Relaxed structures from a DFT study of these cases:
- the reaction Al(py)* + pyridine(g) → Al(py)2* (py = pyridine) at a top Al atom (originally bonded to 3 F and 3 O) on fluorinated α-Al2O3(0001), with 10.2 F per nm²
- the reaction Al(py)2* + 3 F* → Al vacancy + AlF3(py)2(g) (py = pyridine) at a top Al atom (originally bonded to 3 F and 3 O) on fluorinated α-Al2O3(0001), with 10.2 F per nm²
- the reaction Al* + 3 F* → Al vacancy + AlF3(g) at a top Al atom (originally bonded to 3 F and 3 O) on fluorinated α-Al2O3(0001), with 10.2 F per nm²
- the reaction Al* + 3 F* + 2 pyridine(g) → Al vacancy + AlF3(py)2(g) (py = pyridine) at a top Al atom (originally bonded to 3 F and 3 O) on fluorinated α-Al2O3(0001), with 10.2 F per nm²
- a top Al atom (originally bonded to 3 F and 3 O) carrying 1 py (py = pyridine) on fluorinated α-Al2O3(0001), with 10.2 F per nm²
- a top Al atom (originally bonded to 3 F and 3 O) carrying 2 py (py = pyridine) on fluorinated α-Al2O3(0001), with 10.2 F per nm²

They can include metastable forms and reference structures, such as a clean host or a free molecule. Learned potentials proposed many of the starting structures, and made any amorphous part.

A slab (Al56C10F28H10N2O70), relaxed in r2SCAN+rVV10 with the first 42 atoms held:
176
Lattice="12.5758 0 0 -6.2879 10.891 0 0 0 30" pbc="T T F"
F 8.126 1.446 6.001
F 3.639 3.002 6.001
F -0.848 4.56 6
F 7.23 6.113 6.001
F 2.74 7.672 6
F -1.755 9.225 6
F 6.331 10.783 6
Al 0.031 0.167 7.603
Al 8.114 1.724 7.604
Al 3.624 3.28 7.603
Al -0.867 4.836 7.604
Al 7.217 6.391 7.604
Al 2.726 7.947 7.604
Al -1.766 9.503 7.603
F 8.436 0.029 8.319
F 3.944 1.584 8.319
F -0.547 3.14 8.318
F 7.538 4.697 8.318
F 3.046 6.253 8.318
F -1.445 7.808 8.318
F 6.639 9.364 8.318
O 11.106 0.622 8.385
O 1.325 1.072 8.357
O 6.614 2.178 8.385
O 9.409 2.628 8.357
O 2.123 3.734 8.385
O 4.918 4.184 8.357
O -2.368 5.29 8.385
O 0.427 5.74 8.357
O 5.716 6.846 8.385
O -4.065 7.295 8.357
O 1.225 8.402 8.385
O 4.02 8.852 8.357
O -3.267 9.957 8.384
O -0.472 10.407 8.357
Al 5.508 1.033 9.221
Al 1.017 2.589 9.221
Al 9.102 4.145 9.221
Al 4.61 5.701 9.221
Al 0.118 7.257 9.221
Al -4.372 8.813 9.221
Al 3.712 10.369 9.221
Al 2.664 0.477 9.542
Al 10.75 2.031 9.542
Al 6.25 3.581 9.547
Al 1.764 5.133 9.547
Al -2.729 6.688 9.542
Al 5.36 8.247 9.543
Al 0.873 9.81 9.535
O 4.296 0.104 10.465
O 6.817 0.522 10.482
O 9.614 0.902 10.462
O -0.208 1.675 10.457
O 2.324 2.084 10.478
O 5.117 2.454 10.47
O 7.878 3.232 10.461
O 10.406 3.648 10.485
O 0.624 4.015 10.477
O 3.384 4.784 10.464
O 5.916 5.195 10.487
O 8.71 5.571 10.479
O -1.104 6.336 10.466
O 1.425 6.756 10.487
O 4.225 7.126 10.475
O 6.989 7.879 10.478
O -3.067 8.298 10.49
O -0.264 8.685 10.468
O 2.501 9.438 10.466
O 5.022 9.86 10.487
O -4.76 10.23 10.464
Al 0.018 0.029 11.28
Al 8.099 1.579 11.285
Al 3.596 3.121 11.315
Al -0.889 4.673 11.308
Al 7.192 6.217 11.312
Al 2.717 7.783 11.298
Al -1.78 9.348 11.27
Al 5.379 1.046 11.832
Al 0.869 2.605 11.847
Al 8.967 4.15 11.827
Al 4.462 5.695 11.826
Al 0.003 7.244 11.799
Al -4.502 8.797 11.813
Al 3.602 10.372 11.803
O 8.369 0.129 12.612
O 11.174 0.495 12.63
O 1.093 0.937 12.606
O 3.862 1.669 12.64
O 6.685 2.044 12.627
O 9.194 2.519 12.632
O 2.179 3.609 12.647
O 4.688 4.058 12.62
O 0.201 5.618 12.632
O 5.765 6.732 12.643
O -1.495 7.929 12.641
O 1.281 8.296 12.627
O 6.567 9.451 12.644
O -3.197 9.841 12.608
O -0.642 3.236 12.687
O 7.459 4.803 12.697
O -2.325 5.188 12.657
O 2.959 6.364 12.674
O 8.304 7.14 12.678
O 3.802 8.711 12.666
O -0.684 10.276 12.686
Al 2.681 0.548 13.52
Al -2.628 6.815 13.55
Al 0.963 9.895 13.497
Al 6.248 3.644 13.618
Al 1.8 5.202 13.645
Al 5.435 8.333 13.583
Al 10.807 2.075 13.708
Al 8.051 1.582 13.855
Al 3.503 3.098 13.929
Al -0.951 4.676 13.898
Al 7.078 6.228 13.915
Al 2.601 7.794 13.895
Al -1.879 9.332 13.856
Al 6.191 10.843 13.861
F 6.943 0.385 14.65
F 5.064 2.727 14.707
O -3.005 8.228 14.715
F -2.246 10.8 14.717
O 9.537 1.156 14.79
O -0.382 1.443 14.843
O 2.477 1.921 14.752
O 7.6 3.056 14.756
O -2.064 3.588 14.793
F 0.572 4.311 14.766
O 3.167 4.641 14.776
O 5.974 5.123 14.771
O -1.336 6.218 14.761
O 1.489 6.701 14.759
O 6.786 7.766 14.766
F -0.349 8.829 14.842
O 2.267 9.334 14.776
O 5.05 9.73 14.755
F 4.143 7.236 14.858
O -4.836 10.51 14.855
F 8.595 5.597 15.038
Al 3.549 10.41 15.299
Al 8.94 3.881 15.385
Al -4.524 8.804 15.429
Al 4.456 5.532 15.499
Al -0.032 7.119 15.468
Al 1.161 1.304 15.661
H -1.3 3.73 16.867
F 8.976 3.237 17.049
F 4.439 5.655 17.146
F -0.038 7.274 17.117
F -4.425 8.868 17.084
F 3.489 10.865 17.057
F 1.3 1.284 17.306
H 6.666 3.087 17.293
N 7.303 1.119 17.445
C 6.343 2.064 17.408
C 4.998 1.766 17.51
H 4.274 2.57 17.462
H 1.405 9.98 17.646
C 0.623 10.727 17.599
H 3.554 0.184 17.73
C 4.604 0.446 17.656
C -0.702 10.356 17.703
Al 9.225 1.558 17.795
C -0.887 3.297 17.764
H -0.946 9.309 17.817
H 0.613 4.795 17.987
N 11.101 2.171 18.217
C 0.202 3.876 18.386
C 11.656 1.56 19.283
F 8.94 1.357 19.428
C 0.733 3.266 19.512
H 11.175 0.652 19.619
C 0.174 2.076 19.949
H 1.578 3.704 20.028
H 0.568 1.548 20.806

A slab (Al56C10F28H10N2O70), relaxed in r2SCAN+rVV10 with the first 42 atoms held:
176
Lattice="12.5758 0 0 -6.2879 10.891 0 0 0 30" pbc="T T F"
F 8.126 1.446 6.001
F 3.639 3.002 6.001
F -0.848 4.56 6
F 7.23 6.113 6.001
F 2.74 7.672 6
F -1.755 9.225 6
F 6.331 10.783 6
Al 0.031 0.167 7.603
Al 8.114 1.724 7.604
Al 3.624 3.28 7.603
Al -0.867 4.836 7.604
Al 7.217 6.391 7.604
Al 2.726 7.947 7.604
Al -1.766 9.503 7.603
F 8.436 0.029 8.319
F 3.944 1.584 8.319
F -0.547 3.14 8.318
F 7.538 4.697 8.318
F 3.046 6.253 8.318
F -1.445 7.808 8.318
F 6.639 9.364 8.318
O 11.106 0.622 8.385
O 1.325 1.072 8.357
O 6.614 2.178 8.385
O 9.409 2.628 8.357
O 2.123 3.734 8.385
O 4.918 4.184 8.357
O -2.368 5.29 8.385
O 0.427 5.74 8.357
O 5.716 6.846 8.385
O -4.065 7.295 8.357
O 1.225 8.402 8.385
O 4.02 8.852 8.357
O -3.267 9.957 8.384
O -0.472 10.407 8.357
Al 5.508 1.033 9.221
Al 1.017 2.589 9.221
Al 9.102 4.145 9.221
Al 4.61 5.701 9.221
Al 0.118 7.257 9.221
Al -4.372 8.813 9.221
Al 3.712 10.369 9.221
Al 2.666 0.475 9.542
Al 10.745 2.026 9.547
Al 1.765 5.133 9.539
Al -2.73 6.692 9.537
Al 5.365 8.252 9.537
Al 0.866 9.81 9.54
Al 6.254 3.579 9.554
O 4.3 0.115 10.464
O 6.822 0.52 10.503
O 9.61 0.903 10.483
O -0.213 1.67 10.467
O 2.324 2.086 10.48
O 5.124 2.453 10.486
O 7.882 3.215 10.483
O 10.401 3.632 10.49
O 0.621 4.013 10.471
O 3.389 4.779 10.463
O 5.917 5.198 10.48
O 8.712 5.564 10.464
O -1.098 6.333 10.462
O 1.424 6.744 10.479
O 4.224 7.13 10.465
O 6.986 7.892 10.452
O -3.061 8.303 10.474
O -0.27 8.684 10.467
O 2.497 9.447 10.471
O 5.012 9.873 10.495
O -4.756 10.241 10.46
Al 0.026 0.022 11.31
Al 8.094 1.569 11.323
Al 3.6 3.117 11.317
Al -0.899 4.672 11.296
Al 7.205 6.235 11.29
Al 2.711 7.785 11.27
Al -1.79 9.353 11.274
Al 0.875 2.601 11.817
Al 8.958 4.146 11.84
Al 4.491 5.682 11.81
Al -0.022 7.234 11.799
Al -4.493 8.823 11.805
Al 3.613 10.378 11.808
Al 5.366 1.052 11.859
O 1.079 0.972 12.624
O 2.176 3.612 12.633
O 4.698 4.048 12.626
O -2.305 5.197 12.606
O 0.211 5.592 12.648
O 2.974 6.351 12.641
O 5.766 6.74 12.614
O 8.293 7.172 12.616
O -1.509 7.917 12.646
O 1.276 8.268 12.59
O 6.558 9.484 12.592
O -3.181 9.852 12.593
O 8.402 0.125 12.693
O 11.142 0.51 12.701
O 3.848 1.663 12.681
O 6.697 2.037 12.68
O 9.201 2.49 12.689
O -0.632 3.251 12.679
O 7.443 4.797 12.656
O 3.802 8.711 12.675
O -0.681 10.278 12.681
Al 5.483 8.351 13.525
Al 0.933 9.868 13.48
Al 2.625 0.538 13.64
Al 1.842 5.199 13.561
Al -2.678 6.806 13.581
Al 10.808 2.139 13.655
Al 6.296 3.659 13.664
Al 12.553 0.01 13.939
Al 8.041 1.606 13.945
Al 3.55 3.089 13.915
Al -1.017 4.696 13.879
Al 7.092 6.24 13.878
Al 2.581 7.721 13.85
Al -1.904 9.34 13.85
F 8.704 5.731 14.649
F 6.945 0.367 14.685
F 5.09 2.737 14.745
O 3.166 4.637 14.749
O 5.986 5.142 14.749
O 1.466 6.621 14.722
O 6.784 7.765 14.727
O -2.99 8.234 14.735
O 2.178 9.219 14.726
O 5.112 9.715 14.734
O -4.782 10.431 14.737
F -2.224 10.823 14.731
O -0.435 1.54 14.824
O 2.418 2.003 14.773
O 7.687 3.107 14.829
O 10.448 3.614 14.765
F 0.556 4.126 14.826
O -1.308 6.212 14.767
F -0.348 8.839 14.795
F 4.105 7.223 14.866
O 9.472 1.029 15.09
Al 3.529 10.171 15.136
Al -4.533 8.816 15.402
Al 0.906 2.438 15.483
Al 4.465 5.526 15.489
Al -0.021 7.141 15.455
Al 8.947 4.072 15.62
Al 9.452 1.179 16.945
F 8.447 5.022 16.918
F 3.392 10.264 16.902
F 9.447 2.884 16.994
F 0.882 2.679 17.121
F 4.426 5.615 17.137
F 0.018 7.483 17.072
F -4.549 8.929 17.073
H 5.579 10.344 17.355
H 1.281 9.824 17.47
N 7.594 1.016 17.556
H -1.151 9.618 17.607
C -0.704 10.603 17.634
C 0.669 10.71 17.561
H 3.735 0.813 17.68
C 4.817 0.869 17.692
C 5.462 2.096 17.745
C 6.84 2.137 17.677
H 7.361 3.085 17.691
H 4.916 3.03 17.803
C 11.966 0.221 18.109
N 11.003 1.166 18.171
H -5.071 10.323 18.827
C 0.48 0.215 18.956
C 11.133 2.151 19.084
H 10.37 2.917 19.077
C 0.588 1.212 19.912
C -0.389 2.196 19.972
H 1.431 1.235 20.592
H -0.334 3.007 20.685

A slab (Al56C10F28H10N2O70), relaxed in r2SCAN+rVV10 with the first 42 atoms held:
176
Lattice="12.5758 0 0 -6.2879 10.891 0 0 0 30" pbc="T T F"
F 8.126 1.446 6.001
F 3.639 3.002 6.001
F -0.848 4.56 6
F 7.23 6.113 6.001
F 2.74 7.672 6
F -1.755 9.225 6
F 6.331 10.783 6
Al 0.031 0.167 7.603
Al 8.114 1.724 7.604
Al 3.624 3.28 7.603
Al -0.867 4.836 7.604
Al 7.217 6.391 7.604
Al 2.726 7.947 7.604
Al -1.766 9.503 7.603
F 8.436 0.029 8.319
F 3.944 1.584 8.319
F -0.547 3.14 8.318
F 7.538 4.697 8.318
F 3.046 6.253 8.318
F -1.445 7.808 8.318
F 6.639 9.364 8.318
O 11.106 0.622 8.385
O 1.325 1.072 8.357
O 6.614 2.178 8.385
O 9.409 2.628 8.357
O 2.123 3.734 8.385
O 4.918 4.184 8.357
O -2.368 5.29 8.385
O 0.427 5.74 8.357
O 5.716 6.846 8.385
O -4.065 7.295 8.357
O 1.225 8.402 8.385
O 4.02 8.852 8.357
O -3.267 9.957 8.384
O -0.472 10.407 8.357
Al 5.508 1.033 9.221
Al 1.017 2.589 9.221
Al 9.102 4.145 9.221
Al 4.61 5.701 9.221
Al 0.118 7.257 9.221
Al -4.372 8.813 9.221
Al 3.712 10.369 9.221
Al 2.669 0.476 9.542
Al 10.75 2.029 9.541
Al 6.252 3.582 9.546
Al 1.765 5.132 9.548
Al -2.728 6.694 9.535
Al 5.358 8.248 9.541
Al 0.87 9.808 9.536
O 4.299 0.106 10.465
O 6.817 0.521 10.491
O 9.622 0.908 10.48
O -0.202 1.667 10.476
O 2.323 2.079 10.492
O 5.128 2.453 10.475
O 7.879 3.227 10.461
O 10.411 3.641 10.484
O 0.621 4.007 10.483
O 3.386 4.777 10.464
O 5.915 5.199 10.475
O 8.713 5.573 10.471
O -1.11 6.335 10.461
O 1.423 6.746 10.475
O 4.22 7.125 10.463
O 6.984 7.896 10.464
O -3.065 8.305 10.48
O -0.27 8.682 10.463
O 2.5 9.446 10.46
O 5.022 9.871 10.498
O -4.754 10.243 10.477
Al 0.029 0.02 11.306
Al 8.088 1.574 11.305
Al 3.609 3.123 11.321
Al -0.896 4.683 11.299
Al 7.185 6.233 11.297
Al 2.709 7.78 11.281
Al -1.78 9.345 11.273
Al 5.4 1.047 11.841
Al 0.887 2.605 11.847
Al 8.939 4.178 11.812
Al 4.473 5.69 11.825
Al -0.012 7.234 11.802
Al -4.498 8.802 11.812
Al 3.604 10.36 11.807
O 8.393 0.151 12.628
O 3.882 1.67 12.638
O 9.17 2.538 12.619
O 4.702 4.055 12.627
O 7.431 4.805 12.644
O 0.198 5.593 12.614
O 5.765 6.746 12.621
O 8.301 7.158 12.631
O -1.514 7.904 12.647
O 1.278 8.279 12.583
O 3.812 8.705 12.638
O -3.19 9.843 12.608
O 11.201 0.524 12.661
O 1.081 0.964 12.69
O 6.706 2.038 12.666
O -0.647 3.197 12.707
O 2.196 3.597 12.652
O -2.307 5.14 12.656
O 2.961 6.349 12.658
O 6.577 9.485 12.651
O -0.674 10.272 12.683
Al 2.721 0.549 13.506
Al 10.682 2.096 13.476
Al 0.971 9.889 13.481
Al 1.816 5.189 13.632
Al -2.666 6.767 13.597
Al 5.437 8.348 13.571
Al 6.295 3.652 13.651
Al 8.075 1.592 13.946
Al 3.552 3.103 13.937
Al -0.945 4.667 13.904
Al 7.095 6.234 13.878
Al 2.59 7.765 13.86
Al -1.872 9.307 13.859
Al 6.209 10.872 13.938
F 7.002 0.38 14.694
F 5.108 2.732 14.723
F 0.593 4.266 14.7
F 8.701 5.679 14.677
O 1.482 6.675 14.737
O 6.786 7.766 14.736
O -2.996 8.219 14.731
O 2.237 9.296 14.669
O 5.055 9.748 14.738
F -2.229 10.787 14.708
O 9.696 1.115 14.786
O 2.536 1.907 14.761
O 7.698 3.107 14.785
O 3.189 4.64 14.783
O 6.002 5.139 14.761
O -1.31 6.193 14.766
F 4.15 7.244 14.819
F -0.344 8.828 14.81
O -2.017 3.506 14.894
O -4.801 10.475 14.888
O -0.258 1.446 15.24
Al -4.516 8.743 15.441
Al 3.49 10.293 15.353
Al 4.485 5.55 15.494
Al -0.023 7.135 15.469
Al 8.889 3.987 15.689
Al 1.44 1.15 15.818
Al 11.101 2.295 16.297
H 1.394 3.446 16.628
F 9.47 2.694 16.893
H 6.049 10.442 16.933
F 8.587 4.985 16.994
F 3.28 10.208 16.996
F 4.402 5.758 17.13
F -0.061 7.38 17.095
F -4.569 8.857 17.096
F 1.694 1.212 17.445
N -0.526 3.748 17.373
C 0.807 3.948 17.378
N 11.294 1.056 17.9
C 5.67 10.782 17.884
H -2.334 4.367 18.194
H 2.517 4.934 18.176
C -1.26 4.471 18.251
C 1.445 4.805 18.253
H 6.41 9.071 18.892
C 5.841 9.984 18.998
C 10.722 1.423 19.063
H 10.145 2.335 19.052
C -0.693 5.346 19.154
C 0.683 5.51 19.17
H -1.341 5.916 19.805
H 1.15 6.207 19.853
C 10.833 0.678 20.217
C 5.273 10.387 20.192
H 10.347 1.026 21.119
H 5.383 9.786 21.086
